Relaxed structures from a DFT study of these cases:
- a C vacancy near the interface of SiO2 on the polar faces of 4H-SiC
- a C vacancy with 4 N in place of 4 Si beside it near the interface of SiO2 on the polar faces of 4H-SiC

They can include metastable forms and reference structures, such as a clean host or a free molecule. Learned potentials proposed many of the starting structures, and made any amorphous part.

A periodic cell (C90H8N4O63Si116, charge +3, net moment 1 μB), relaxed in r2SCAN:
281
Lattice="11.0972 0 0 -0.4268 11.089 0 -0.8096 0.6209 25.9901" pbc="T T T"
C 4.048 4.66 0.512
C 3.157 7.654 0.64
C 4.923 1.657 0.653
C 0.959 5.329 0.747
C 6.146 6.893 0.715
C 8.266 9.055 0.718
C 10.835 0.14 0.779
C 7.949 1.069 0.75
C 1.87 2.409 0.775
C 9.998 3.078 0.807
C 7.022 3.921 0.794
C 9.174 6.097 0.836
C 0.172 8.317 0.829
C 5.292 9.843 0.798
C 2.303 10.59 0.773
Si 3.615 2.924 1.222
Si 2.743 5.881 1.171
Si 6.583 2.204 1.344
Si 5.723 5.161 1.292
Si 4.864 8.113 1.337
Si 7.023 10.348 1.269
Si 1.441 0.687 1.384
Si 0.59 3.605 1.394
Si 8.727 4.347 1.4
Si 7.84 7.351 1.361
Si 1.885 8.848 1.351
Si 9.97 9.529 1.387
Si 4.021 11.07 1.359
Si 9.621 1.392 1.506
Si -0.235 6.614 1.453
C 6.582 2.183 3.247
C 3.606 2.926 3.171
C 5.715 5.147 3.21
C 2.74 5.873 3.15
C 4.865 8.105 3.239
C 7.022 10.34 3.208
C 1.449 0.695 3.281
C 0.606 3.632 3.292
C 8.724 4.387 3.29
C -0.23 6.6 3.32
C 7.862 7.35 3.26
C 1.893 8.835 3.259
C 9.986 9.551 3.287
C 4.022 11.066 3.255
C 9.586 1.415 3.358
Si 6.161 0.459 3.847
Si 3.165 1.206 3.84
Si 5.297 3.422 3.822
Si 2.33 4.153 3.82
Si 4.435 6.376 3.832
Si 6.578 8.604 3.846
Si 0.194 1.919 3.941
Si 8.283 2.662 3.893
Si 10.436 4.871 3.909
Si 7.424 5.626 3.864
Si 1.489 7.102 3.869
Si 9.57 7.832 3.902
Si 3.594 9.34 3.87
Si 0.605 10.055 3.896
Si 8.709 10.777 3.912
C 5.3 3.422 5.742
C 6.159 0.456 5.764
C 3.161 1.2 5.763
C 0.179 1.914 5.846
C 8.276 2.661 5.803
C 2.337 4.147 5.763
C 10.438 4.871 5.807
C 7.427 5.627 5.777
C 4.442 6.387 5.759
C 1.491 7.104 5.789
C 9.573 7.835 5.799
C 6.575 8.604 5.771
C 3.596 9.35 5.792
C 0.608 10.059 5.815
C 8.7 10.781 5.817
Si 6.555 2.178 6.338
Si 3.614 2.908 6.334
Si 1.47 0.691 6.434
Si 9.544 1.417 6.41
Si 0.638 3.646 6.403
Si 8.716 4.391 6.382
Si 5.708 5.152 6.365
Si 2.76 5.865 6.4
Si -0.223 6.607 6.387
Si 7.851 7.362 6.376
Si 4.87 8.117 6.393
Si 1.902 8.837 6.417
Si 9.993 9.557 6.417
Si 6.991 10.314 6.417
Si 4.026 11.081 6.354
C 4.511 0.217 8.302
C 9.491 1.424 8.319
C 6.334 2.135 8.301
C 3.789 2.733 8.286
C 0.692 3.624 8.301
C 8.708 4.356 8.275
C 5.69 5.161 8.276
C 2.772 5.81 8.317
C -0.214 6.61 8.275
C 7.839 7.37 8.266
C 4.856 8.164 8.31
C 1.94 8.861 8.329
C 9.989 9.569 8.319
C 1.473 0.696 8.378
C 6.974 10.33 8.371
N 4.875 1.703 8.527
Si 9.145 6.149 8.843
Si 7.744 0.98 8.937
Si 10.044 3.121 8.865
Si 6.934 3.916 8.855
Si 1.05 5.363 8.928
Si 6.133 6.894 8.905
Si 3.187 7.573 8.943
Si 0.198 8.347 8.923
Si 8.27 9.081 8.929
Si -0.697 11.294 8.936
Si 2.005 2.402 8.977
Si 4.043 4.533 8.952
Si 5.248 9.913 8.995
Si 2.403 10.613 8.991
N 7.034 4.069 10.582
C 10.038 3.113 10.727
C 9.149 6.156 10.697
C 1.028 5.364 10.837
C 6.107 6.822 10.798
C 3.172 7.533 10.846
C 0.177 8.335 10.814
C 8.229 9.086 10.831
C -0.627 11.313 10.827
C 2.082 2.533 10.936
C 3.946 4.428 10.918
C 2.537 10.507 10.934
C 7.746 1.023 10.989
C 5.102 9.861 10.967
Si 8.7 4.393 11.08
Si 5.76 5.03 11.35
Si 1.598 0.718 11.438
Si -0.271 6.591 11.413
Si 7.837 7.295 11.416
Si 9.999 9.569 11.434
Si 9.674 1.476 11.534
Si 0.607 3.657 11.475
Si 2.735 5.818 11.477
Si 4.85 8.03 11.509
Si 1.899 8.778 11.455
Si 6.899 10.221 11.531
N 3.373 3.113 11.585
N 3.952 10.671 11.623
C 7.043 1.722 11.907
C 8.704 4.314 12.807
C 6.614 2.047 13.138
C 3.532 2.923 13.129
C 5.835 5.026 13.199
C 3.977 10.86 13.168
C 1.452 0.657 13.251
C -0.309 6.526 13.313
C 7.879 7.241 13.31
C 1.848 8.753 13.315
C 9.998 9.553 13.292
C 0.542 3.617 13.405
C 2.765 5.838 13.368
C 4.906 7.995 13.437
C 7.003 10.222 13.377
C 9.591 1.439 13.476
Si 5.286 3.369 13.741
Si 3.161 1.112 13.78
Si 10.181 4.795 13.835
Si 7.616 5.413 13.801
Si 8.441 2.896 13.914
Si 4.542 6.23 13.916
Si 1.395 7.042 13.938
Si 9.576 7.803 13.877
Si 0.615 10.025 13.9
Si 5.652 11.357 13.909
Si 0.259 1.871 14.031
Si 2.216 4.19 14.026
Si 6.642 8.46 14.028
Si 8.721 10.749 13.98
Si 3.519 9.126 14.054
C 8.689 4.394 15.158
O 3.054 1.039 15.425
O 5.396 3.426 15.375
H 1.235 7.101 15.385
O 5.933 0.482 15.487
O 4.842 6.007 15.508
O 9.534 7.938 15.497
O 0.727 10.23 15.525
O 1.974 4.416 15.635
O 6.991 8.53 15.64
O 8.712 10.507 15.595
O 0.535 1.674 15.662
O 3.322 8.887 15.664
Si 1.661 0.553 16.191
H 8.679 4.417 16.244
Si 8.49 8.994 16.182
Si 5.18 4.691 16.417
Si 6.18 0.72 17.096
Si 2.419 5.035 17.094
O 2.516 6.647 17.056
Si 3.083 8.169 17.138
O 7.438 1.726 17.236
H 10.475 1.756 17.17
O 3.88 4.375 17.308
O 6.318 5.007 17.501
O 4.862 1.43 17.715
O 8.811 8.958 17.726
O 6.044 10.348 17.738
O 4.548 8.126 17.787
O 1.39 11.471 17.775
O 9.986 1.413 17.925
O 2.049 9.007 18.047
Si 8.592 2.091 18.342
O 1.526 4.514 18.323
O 8.765 3.715 18.425
O 8.987 6.437 18.626
Si 5.61 9.025 18.6
Si 8.439 7.938 18.933
Si 1.51 10.272 18.921
O 6.823 8.026 18.968
Si 4.544 2.155 19.149
Si 5.91 4.94 19.13
O 2.988 2.545 19.303
O 5.482 3.418 19.409
Si 8.734 5.022 19.404
H 4.865 5.898 19.472
O 0.07 10.045 19.601
O 8.112 1.427 19.735
Si 1.882 3.652 19.679
O 7.241 5.184 20.006
O 4.944 9.527 19.962
O 2.553 10.564 20.137
O 0.52 2.946 20.192
O 4.986 1.093 20.265
O 9.106 8.52 20.263
O 9.798 4.818 20.588
Si 4.095 10.696 20.665
Si -0.988 9.681 20.783
O 2.416 4.625 20.883
Si 8.637 1.134 21.241
O 9.218 10.95 21.245
Si -0.533 3.562 21.28
O 9.496 2.438 21.7
O 1.043 6.687 21.759
O -0.193 9.044 22.044
O 7.329 0.901 22.187
Si 1.626 5.229 22.177
O 4.527 10.614 22.221
O 0.377 4.201 22.481
Si 0.203 7.654 22.75
Si 5.608 11.506 23.061
O 9.966 6.833 23.218
O 2.506 5.48 23.517
O 5.185 1.554 23.806
O 1.149 7.937 24.045
O 8.814 4.504 24.127
O 9.745 2.068 24.332
O 4.156 3.724 24.251
O 5.062 6.025 24.323
O 3.932 8.227 24.287
O 6.677 8.267 24.298
O 8.703 10.401 24.349
O 6.152 10.678 24.329
O -0.016 11.273 24.348
O 2.6 1.631 24.388
O 2.377 10.155 24.353
Si 9.584 5.918 24.485
Si 3.673 5.192 24.603
Si 4.074 2.22 24.742
Si 5.311 7.545 24.826
Si 2.433 8.596 24.768
Si 7.311 9.694 24.844
Si 1.484 11.358 24.91
Si 9.616 11.66 24.893
Si 8.779 3.158 25.056
O 7.424 2.177 25.346
O -0.104 5.688 25.311
O 8.556 6.812 25.383
H 0.97 3.041 25.67
H 6.246 4.534 25.689
H -0.659 8.888 25.723
H 4.452 10.473 25.694

A periodic cell (C90H8N4O63Si116, charge +3, net moment 1 μB), relaxed in r2SCAN:
281
Lattice="11.0972 0 0 -0.4268 11.089 0 -0.8096 0.6209 25.9901" pbc="T T T"
C 4.054 4.633 0.521
C 3.164 7.628 0.642
C 4.929 1.631 0.661
C 6.151 6.863 0.723
C 8.271 9.028 0.716
C 10.845 0.115 0.781
C 7.955 1.043 0.754
C 1.878 2.384 0.783
C 10.005 3.052 0.807
C 7.026 3.893 0.802
C 0.967 5.304 0.75
C 9.182 6.07 0.837
C 0.179 8.289 0.831
C 5.299 9.815 0.804
C 2.31 10.563 0.777
Si 3.622 2.898 1.233
Si 2.75 5.856 1.176
Si 5.728 5.131 1.302
Si 4.87 8.083 1.341
Si 7.031 10.32 1.268
Si 1.452 0.662 1.389
Si 6.588 2.177 1.352
Si 0.596 3.581 1.396
Si 8.733 4.32 1.401
Si 7.847 7.322 1.361
Si 1.892 8.82 1.352
Si 9.977 9.502 1.385
Si 4.026 11.044 1.366
Si 9.63 1.366 1.505
Si -0.229 6.586 1.456
C 3.61 2.901 3.185
C 5.72 5.111 3.226
C 2.747 5.848 3.157
C 4.872 8.071 3.247
C 7.032 10.308 3.206
C 1.463 0.67 3.288
C 6.586 2.155 3.259
C 0.608 3.61 3.293
C 8.727 4.358 3.292
C -0.225 6.571 3.325
C 7.869 7.317 3.263
C 1.9 8.808 3.26
C 9.996 9.522 3.285
C 4.027 11.038 3.264
C 9.596 1.388 3.358
Si 6.172 0.424 3.843
Si 5.295 3.389 3.847
Si 2.329 4.132 3.828
Si 4.444 6.34 3.845
Si 6.587 8.572 3.845
Si 3.177 1.186 3.861
Si 0.206 1.895 3.938
Si 8.293 2.634 3.893
Si 10.434 4.843 3.914
Si 7.428 5.592 3.871
Si 1.494 7.076 3.872
Si 9.576 7.805 3.901
Si 3.601 9.307 3.872
Si 0.616 10.029 3.896
Si 8.72 10.749 3.907
C 6.179 0.406 5.751
C 3.184 1.186 5.801
C 0.198 1.893 5.838
C 8.285 2.626 5.803
C 5.292 3.374 5.786
C 2.329 4.134 5.753
C 10.423 4.845 5.82
C 7.427 5.588 5.792
C 4.456 6.339 5.786
C 1.493 7.083 5.791
C 9.578 7.808 5.799
C 6.586 8.567 5.769
C 3.609 9.31 5.793
C 0.622 10.037 5.814
C 8.717 10.752 5.81
Si 6.569 2.118 6.323
Si 4.055 11.038 6.34
Si 1.49 0.67 6.434
Si 9.572 1.388 6.396
Si 3.583 2.912 6.399
Si 0.633 3.629 6.403
Si 8.703 4.351 6.4
Si 5.723 5.093 6.396
Si 2.756 5.846 6.408
Si -0.223 6.583 6.388
Si 7.859 7.326 6.376
Si 4.886 8.074 6.394
Si 1.91 8.813 6.419
Si 10.009 9.531 6.412
Si 7.014 10.273 6.41
N 3.503 2.987 8.212
C 9.56 1.392 8.29
C 6.425 2.008 8.278
C 0.65 3.627 8.3
C 8.671 4.303 8.329
C 5.696 5.035 8.35
C 2.759 5.833 8.326
C -0.224 6.589 8.275
C 7.842 7.323 8.265
C 4.881 8.084 8.312
C 1.95 8.849 8.331
C 10.015 9.547 8.309
C 4.154 11.192 8.297
C 1.538 0.703 8.367
C 7.01 10.28 8.357
C 5.236 1.307 8.681
Si 9.14 6.113 8.842
Si 10.052 3.094 8.867
Si 6.935 3.745 8.899
Si 3.969 4.526 8.95
Si 1.039 5.358 8.933
Si 6.149 6.81 8.915
Si 3.186 7.562 8.95
Si 0.208 8.324 8.922
Si 8.297 9.041 8.926
Si -0.643 11.274 8.927
Si 7.873 0.908 8.959
Si 1.983 2.45 8.954
Si 5.312 9.794 9.004
Si 2.431 10.582 9.001
C 10.077 3.09 10.727
C 9.129 6.126 10.69
N 6.994 3.596 10.8
C 1.031 5.359 10.841
C 6.134 6.733 10.797
C 3.187 7.53 10.847
C 0.177 8.316 10.809
C 8.224 9.094 10.818
C -0.615 11.303 10.81
C 7.752 1.113 10.905
C 2.089 2.531 10.913
C 3.926 4.399 10.915
C 5.128 9.842 10.949
C 2.549 10.497 10.92
Si 8.806 4.358 11.116
Si 1.607 0.717 11.421
Si 5.696 4.984 11.413
Si -0.267 6.578 11.425
Si 7.84 7.299 11.422
Si 10.002 9.566 11.422
Si 9.647 1.455 11.512
Si 0.634 3.648 11.486
Si 2.736 5.822 11.49
Si 4.869 8.012 11.517
Si 1.906 8.775 11.453
Si 6.924 10.34 11.494
C 7.018 2.245 11.557
N 3.385 3.096 11.586
N 3.963 10.66 11.584
C 8.717 4.348 12.82
C 6.615 2.174 12.986
C 4.007 10.902 13.128
C 1.458 0.675 13.233
C 3.521 2.951 13.154
C 5.816 5.066 13.225
C -0.305 6.538 13.317
C 7.882 7.269 13.303
C 1.863 8.777 13.306
C 10.006 9.569 13.277
C 7.019 10.276 13.341
C 0.542 3.633 13.408
C 2.765 5.859 13.376
C 4.917 8.023 13.43
C 9.582 1.459 13.451
Si 5.306 3.385 13.741
Si 6.14 0.426 13.778
Si 3.174 1.133 13.764
Si 7.612 5.444 13.804
Si 8.382 2.898 13.871
Si 10.182 4.807 13.863
Si 4.538 6.27 13.929
Si 1.401 7.07 13.937
Si 9.582 7.825 13.869
Si 0.622 10.044 13.884
Si 0.254 1.884 14.014
Si 2.221 4.201 14.032
Si 6.65 8.52 14.003
Si 3.543 9.179 14.033
Si 8.725 10.777 13.956
C 8.667 4.402 15.149
O 5.982 0.639 15.376
O 3.06 1.035 15.409
O 5.412 3.466 15.38
H 1.229 7.138 15.381
O 4.845 6.05 15.517
O 9.54 7.959 15.486
O 0.726 10.241 15.509
O 0.536 1.683 15.644
O 1.966 4.439 15.639
O 7.006 8.575 15.613
O 3.335 8.924 15.641
O 8.732 10.539 15.572
Si 1.663 0.563 16.174
H 8.631 4.409 16.235
Si 8.505 9.03 16.163
Si 5.188 4.728 16.416
Si 6.189 0.784 17.005
O 2.518 6.679 17.034
H 10.47 1.765 17.148
Si 2.423 5.068 17.089
Si 3.088 8.2 17.112
O 7.456 1.766 17.218
O 3.886 4.412 17.303
O 6.325 5.056 17.497
O 6.024 10.387 17.616
O 4.878 1.476 17.669
O 8.843 8.995 17.704
O 4.549 8.156 17.765
O 1.387 11.49 17.76
O 9.998 1.444 17.924
O 2.049 9.03 18.023
Si 8.598 2.116 18.335
O 1.534 4.558 18.327
O 8.766 3.741 18.43
Si 5.625 9.081 18.526
O 8.994 6.467 18.616
Si 8.45 7.973 18.904
O 6.835 8.079 18.902
Si 1.518 10.293 18.905
Si 4.557 2.192 19.108
Si 5.918 4.98 19.124
O 2.996 2.574 19.267
O 5.491 3.455 19.386
Si 8.74 5.054 19.398
H 4.872 5.935 19.475
O 0.088 10.059 19.606
O 8.123 1.439 19.726
Si 1.893 3.675 19.666
O 4.994 9.603 19.897
O 7.248 5.224 20.003
O 2.575 10.582 20.109
O 4.99 1.14 20.236
O 0.529 2.97 20.178
O 9.1 8.552 20.245
O 9.806 4.844 20.582
Si 4.119 10.735 20.623
Si -0.98 9.695 20.778
O 2.433 4.629 20.885
Si 8.649 1.151 21.233
O 9.237 10.97 21.248
Si -0.526 3.582 21.265
O 9.503 2.459 21.69
O 1.058 6.69 21.762
O -0.201 9.036 22.04
O 7.346 0.915 22.187
Si 1.639 5.23 22.177
O 4.546 10.632 22.182
O 0.384 4.209 22.475
Si 0.205 7.65 22.747
Si 5.623 11.5 23.047
O 9.975 6.818 23.221
O 2.514 5.472 23.523
O 5.196 1.53 23.819
O 1.146 7.933 24.047
O 8.827 4.482 24.13
O 9.75 2.041 24.331
O 4.153 3.699 24.256
O 5.071 5.995 24.332
O 3.939 8.197 24.291
O 6.683 8.236 24.306
O 6.162 10.648 24.305
O 2.606 1.607 24.395
O 2.397 10.135 24.36
O 8.712 10.374 24.354
O -0.006 11.245 24.352
Si 9.598 5.897 24.485
Si 3.676 5.168 24.608
Si 4.081 2.195 24.748
Si 5.317 7.516 24.832
Si 2.44 8.573 24.769
Si 7.316 9.668 24.839
Si 1.494 11.332 24.913
Si 9.625 11.634 24.892
Si 8.788 3.134 25.055
O -0.091 5.666 25.313
O 7.431 2.153 25.35
O 8.569 6.788 25.386
H 0.982 3.016 25.677
H 6.246 4.506 25.696
H -0.65 8.856 25.725
H 4.455 10.444 25.699

A periodic cell (C90H8N4O63Si116, charge +3, net moment 1 μB), relaxed in r2SCAN:
281
Lattice="11.0972 0 0 -0.4268 11.089 0 -0.8096 0.6209 25.9901" pbc="T T T"
C 4.045 4.648 0.495
C 4.916 1.644 0.629
C 3.156 7.644 0.616
C 7.94 1.052 0.73
C 1.861 2.395 0.742
C 0.951 5.315 0.715
C 6.141 6.879 0.695
C 8.261 9.038 0.698
C 2.299 10.576 0.744
C 10.827 0.125 0.754
C 9.986 3.061 0.777
C 7.013 3.905 0.771
C 9.166 6.081 0.812
C 0.166 8.305 0.803
C 5.289 9.827 0.773
Si 2.735 5.872 1.137
Si 3.606 2.912 1.192
Si 7.02 10.331 1.244
Si 6.575 2.188 1.318
Si 5.717 5.147 1.27
Si 7.835 7.336 1.339
Si 4.86 8.099 1.312
Si 1.882 8.835 1.321
Si 4.016 11.055 1.326
Si 1.433 0.674 1.35
Si 0.577 3.591 1.356
Si 8.718 4.33 1.373
Si -0.242 6.6 1.422
Si 9.963 9.514 1.363
Si 9.614 1.377 1.481
C 3.591 2.914 3.14
C 2.729 5.869 3.108
C 1.438 0.68 3.247
C 6.573 2.168 3.228
C 0.585 3.62 3.248
C 5.707 5.131 3.189
C 7.856 7.335 3.239
C 4.863 8.091 3.219
C 1.889 8.824 3.23
C 7.019 10.322 3.19
C 4.019 11.048 3.227
C 9.577 1.4 3.337
C 8.711 4.37 3.263
C -0.24 6.588 3.289
C 9.979 9.536 3.263
Si 6.161 0.439 3.811
Si 3.153 1.188 3.794
Si 5.281 3.407 3.792
Si 2.303 4.155 3.767
Si 7.418 5.611 3.839
Si 4.425 6.361 3.802
Si 1.477 7.093 3.836
Si 6.575 8.586 3.83
Si 3.589 9.32 3.838
Si 0.186 1.909 3.91
Si 8.278 2.649 3.867
Si 10.421 4.862 3.877
Si 9.564 7.818 3.883
Si 0.598 10.037 3.865
Si 8.707 10.762 3.894
C 6.165 0.432 5.743
C 3.151 1.175 5.712
C 5.268 3.398 5.724
C 2.297 4.161 5.669
C 7.422 5.611 5.747
C 4.436 6.37 5.728
C 0.176 1.904 5.814
C 8.27 2.646 5.795
C 10.411 4.869 5.77
C 1.477 7.104 5.753
C 9.567 7.821 5.783
C 6.575 8.586 5.762
C 3.598 9.328 5.782
C 0.604 10.035 5.778
C 8.703 10.766 5.804
Si 6.544 2.164 6.257
Si 3.532 2.905 6.256
Si 5.712 5.133 6.321
Si 2.736 5.866 6.349
Si 4.024 11.065 6.251
Si 1.463 0.66 6.388
Si 9.554 1.4 6.402
Si 0.609 3.656 6.362
Si 8.705 4.384 6.376
Si -0.229 6.596 6.375
Si 7.853 7.338 6.368
Si 4.876 8.086 6.382
Si 1.895 8.822 6.405
Si 9.998 9.538 6.405
Si 7.006 10.288 6.411
N 3.423 2.928 7.99
C 0.622 3.652 8.243
C 5.67 5.087 8.219
C 1.523 0.675 8.291
C 9.54 1.404 8.313
C 8.686 4.341 8.27
C 2.762 5.83 8.266
C -0.204 6.601 8.266
C 7.845 7.333 8.261
C 4.874 8.102 8.309
C 1.961 8.848 8.324
C 10.014 9.552 8.306
C 4.164 11.227 8.336
C 6.403 2.052 8.355
C 7.005 10.295 8.374
C 5.284 1.287 8.482
Si 3.959 4.442 8.66
Si 1.918 2.432 8.864
Si 10.037 3.127 8.872
Si 6.94 3.931 8.895
Si 1.065 5.352 8.927
Si 9.164 6.131 8.851
Si 6.145 6.833 8.918
Si 0.217 8.329 8.927
Si 8.308 9.043 8.934
Si -0.641 11.275 8.938
Si 7.868 0.907 9.003
Si 3.192 7.541 8.958
Si 5.328 9.78 9.036
Si 2.393 10.584 8.997
N 3.918 3.869 10.258
N 7.065 4.112 10.604
C 1.822 2.389 10.689
C 10.044 3.123 10.73
C 9.198 6.159 10.705
C 6.185 6.87 10.819
C 0.217 8.329 10.814
C 8.272 9.09 10.829
C -0.604 11.281 10.826
C 1.09 5.354 10.85
C 3.206 7.533 10.873
C 2.581 10.509 10.929
C 7.794 1.018 11.007
C 5.14 9.85 10.981
Si 8.749 4.399 11.114
C 4.134 4.729 11.164
Si 1.636 0.732 11.44
Si -0.216 6.584 11.433
Si 7.91 7.321 11.438
Si 10.033 9.565 11.438
Si 9.728 1.475 11.547
Si 0.68 3.618 11.46
Si 5.933 5.139 11.492
Si 4.887 8.034 11.548
Si 1.934 8.789 11.475
Si 6.949 10.226 11.55
Si 2.715 5.883 11.65
N 3.994 10.708 11.611
C 7.078 1.726 11.943
C 8.759 4.342 12.841
C 6.663 2.074 13.149
C 4.018 10.895 13.176
C 1.525 0.679 13.266
C 5.921 5.058 13.328
C -0.251 6.543 13.331
C 7.938 7.262 13.326
C 1.885 8.777 13.331
C 10.035 9.563 13.289
C 0.622 3.617 13.402
C 7.047 10.236 13.39
C 9.652 1.449 13.49
C 2.79 5.88 13.513
C 4.949 8.018 13.461
C 3.624 2.924 13.743
Si 10.28 4.797 13.846
Si 3.226 1.153 13.924
Si 8.536 2.924 13.948
Si 7.705 5.437 13.881
Si 9.63 7.821 13.893
Si 0.644 10.051 13.905
Si 5.686 11.373 13.906
Si 0.336 1.883 14.041
Si 5.326 3.412 13.982
Si 4.589 6.268 14.004
Si 1.425 7.083 14.025
Si 6.69 8.476 14.043
Si 8.771 10.763 13.993
Si 2.3 4.154 14.14
Si 3.554 9.164 14.068
C 8.827 4.413 15.19
O 5.973 0.528 15.48
O 3.082 0.733 15.526
H 1.177 7.229 15.454
O 9.57 7.949 15.512
O 0.621 10.186 15.541
O 5.797 3.587 15.564
O 4.903 6.091 15.594
O 8.743 10.517 15.606
O 0.61 1.672 15.672
O 1.832 4.502 15.701
O 7.029 8.54 15.655
O 3.346 8.883 15.669
Si 1.634 0.467 16.231
Si 8.529 9.004 16.198
H 8.843 4.429 16.277
Si 5.27 4.799 16.534
Si 6.213 0.749 17.094
Si 2.423 5.056 17.115
O 2.544 6.668 17.093
O 7.493 1.721 17.236
H -0.546 1.871 17.241
Si 3.111 8.183 17.15
O 3.891 4.374 17.253
O 4.912 1.473 17.727
O 6.281 5.226 17.699
O 8.832 8.96 17.747
O 6.057 10.37 17.73
O 4.577 8.142 17.794
O 1.314 11.451 17.826
O 10.036 1.494 17.962
O 2.086 9.026 18.068
Si 8.61 2.114 18.359
O 1.569 4.554 18.383
O 8.711 3.74 18.475
Si 5.622 9.055 18.601
O 8.964 6.443 18.666
Si 8.438 7.952 18.956
O 6.827 8.062 19.001
Si 1.508 10.264 18.953
Si 4.575 2.187 19.159
O 3.013 2.554 19.306
Si 5.902 5.01 19.303
O 5.493 3.46 19.446
Si 8.721 5.04 19.461
O 0.078 9.999 19.638
O 8.128 1.411 19.735
Si 1.913 3.658 19.704
H 4.843 5.911 19.749
O 4.94 9.561 19.954
O 0.553 2.944 20.215
O 7.263 5.205 20.15
O 2.546 10.587 20.168
O 4.996 1.119 20.28
O 9.094 8.523 20.299
O 9.836 4.827 20.597
Si 4.095 10.721 20.666
Si -0.99 9.674 20.812
O 2.449 4.609 20.928
Si 8.651 1.137 21.243
Si -0.512 3.563 21.285
O 9.236 10.957 21.271
O 9.503 2.447 21.694
O 1.043 6.681 21.759
O -0.203 9.041 22.08
O 7.345 0.907 22.194
Si 1.629 5.227 22.19
O 4.533 10.621 22.222
O 0.384 4.198 22.503
Si 0.193 7.639 22.749
Si 5.618 11.508 23.051
O 9.951 6.815 23.198
O 2.497 5.502 23.533
O 5.198 1.558 23.8
O 8.794 4.485 24.102
O 1.132 7.914 24.053
O 4.135 3.715 24.226
O 9.733 2.049 24.309
O 5.068 6.007 24.311
O 3.928 8.206 24.265
O 6.672 8.255 24.276
O 2.371 10.135 24.323
O 8.703 10.378 24.33
O 6.153 10.673 24.323
O -0.02 11.264 24.324
O 2.602 1.611 24.359
Si 9.567 5.896 24.458
Si 3.672 5.185 24.592
Si 4.069 2.211 24.716
Si 2.428 8.578 24.744
Si 5.309 7.531 24.803
Si 7.308 9.679 24.823
Si 1.482 11.341 24.878
Si 9.61 11.643 24.866
Si 8.765 3.139 25.028
O 7.413 2.156 25.326
O -0.121 5.662 25.284
O 8.541 6.791 25.359
H 0.964 3.027 25.636
H 6.235 4.518 25.665
H -0.664 8.879 25.697
H 4.453 10.454 25.669
